Relaxed structures from a DFT study of the reaction CH3* + H* → CH4(g) (recombinative desorption) at two bonded surface atoms (Ga-CH3 and As-H) on otherwise clean GaAs(111)A-2×2

They can include metastable forms and reference structures, such as a clean host or a free molecule. Learned potentials proposed many of the starting structures, and made any amorphous part.

A slab (As48CGa45H13), relaxed in r2SCAN+rVV10 with the first 33 atoms held:
107
Lattice="13.834 0 0 6.917 11.9806 0 0 0 27.5" pbc="T T F"
H 6.917 0 6
H 3.458 1.997 6
H 10.375 1.997 6
H 13.834 3.994 6
H 3.459 5.99 6
H 10.376 5.99 6
H 6.917 7.987 6
H 10.376 9.984 6
H 17.293 9.984 6
As 0 0 7.53
As 6.917 0 7.53
As 3.458 1.997 7.53
As 10.375 1.997 7.53
As 6.917 3.994 7.53
As 13.834 3.994 7.53
As 3.459 5.99 7.53
As 10.376 5.99 7.53
As 6.917 7.987 7.53
As 13.834 7.987 7.53
As 10.376 9.984 7.53
As 17.293 9.984 7.53
Ga 2.306 0 8.345
Ga 9.223 0 8.345
Ga 5.764 1.997 8.345
Ga 12.681 1.997 8.345
Ga 2.306 3.994 8.345
Ga 9.223 3.994 8.345
Ga 5.764 5.99 8.345
Ga 12.681 5.99 8.345
Ga 9.223 7.987 8.345
Ga 16.14 7.987 8.345
Ga 5.764 9.984 8.345
Ga 12.681 9.984 8.345
As 9.221 0.001 10.766
As 5.73 1.951 10.792
As 12.654 2.044 10.794
As 2.306 3.994 10.767
As 9.277 3.995 10.795
As 5.74 6.034 10.796
As 12.656 5.951 10.79
As 9.223 7.986 10.768
As 16.194 7.989 10.795
As 5.74 9.932 10.792
As 12.652 10.029 10.795
As 9.276 11.979 10.796
Ga 1.143 1.979 11.561
Ga 8.053 2.015 11.554
Ga 4.629 3.994 11.572
Ga 8.063 5.974 11.573
Ga 14.977 6.008 11.562
Ga 11.545 7.988 11.576
Ga 8.061 9.998 11.567
Ga 14.975 9.968 11.564
Ga 18.467 11.974 11.554
Ga 11.535 4.003 11.712
Ga 4.613 7.983 11.721
Ga 11.528 11.979 11.722
As 1.164 2.01 14.016
As 8.053 1.986 14.005
As 4.608 3.993 14.024
As 8.088 6.003 14.027
As 14.995 5.982 14.014
As 11.5 7.965 14.026
As 8.079 9.964 14.023
As 14.986 9.996 14.018
As 18.435 11.966 14.008
As 11.538 4.014 14.127
As 4.613 7.981 14.14
As 11.524 11.977 14.14
Ga 10.36 1.988 14.795
Ga 6.932 4.005 14.825
Ga 13.82 7.986 14.795
Ga 6.923 11.979 14.788
Ga 6.935 0 14.929
Ga 3.45 2.019 14.924
Ga 13.865 3.996 14.919
Ga 3.445 5.964 14.926
Ga 6.942 7.978 14.932
Ga 10.37 9.952 14.927
Ga 17.274 9.995 14.913
Ga 10.354 5.992 14.988
As 10.4 2.154 17.247
As 6.9 4.001 17.292
As 13.817 7.984 17.293
As 6.947 11.923 17.3
As 7.174 0.032 17.416
As 3.283 2.258 17.41
As 14.182 4.046 17.405
As 17.133 5.755 17.413
As 10.223 6.241 17.426
As 7.207 7.967 17.423
Ga 16.284 7.988 17.439
As 10.236 9.723 17.417
Ga 5.659 9.786 17.448
Ga 12.597 10.137 17.446
As 17.144 10.223 17.402
Ga 9.44 11.974 17.439
Ga 5.647 1.886 17.462
Ga 12.788 2.116 17.47
Ga 12.558 5.826 17.47
Ga 5.661 6.124 17.454
H 9.962 0.811 17.78
Ga 9.235 4.143 18.204
C 9.153 3.916 20.16
H 8.632 2.993 20.421
H 10.162 3.879 20.575
H 8.625 4.759 20.609
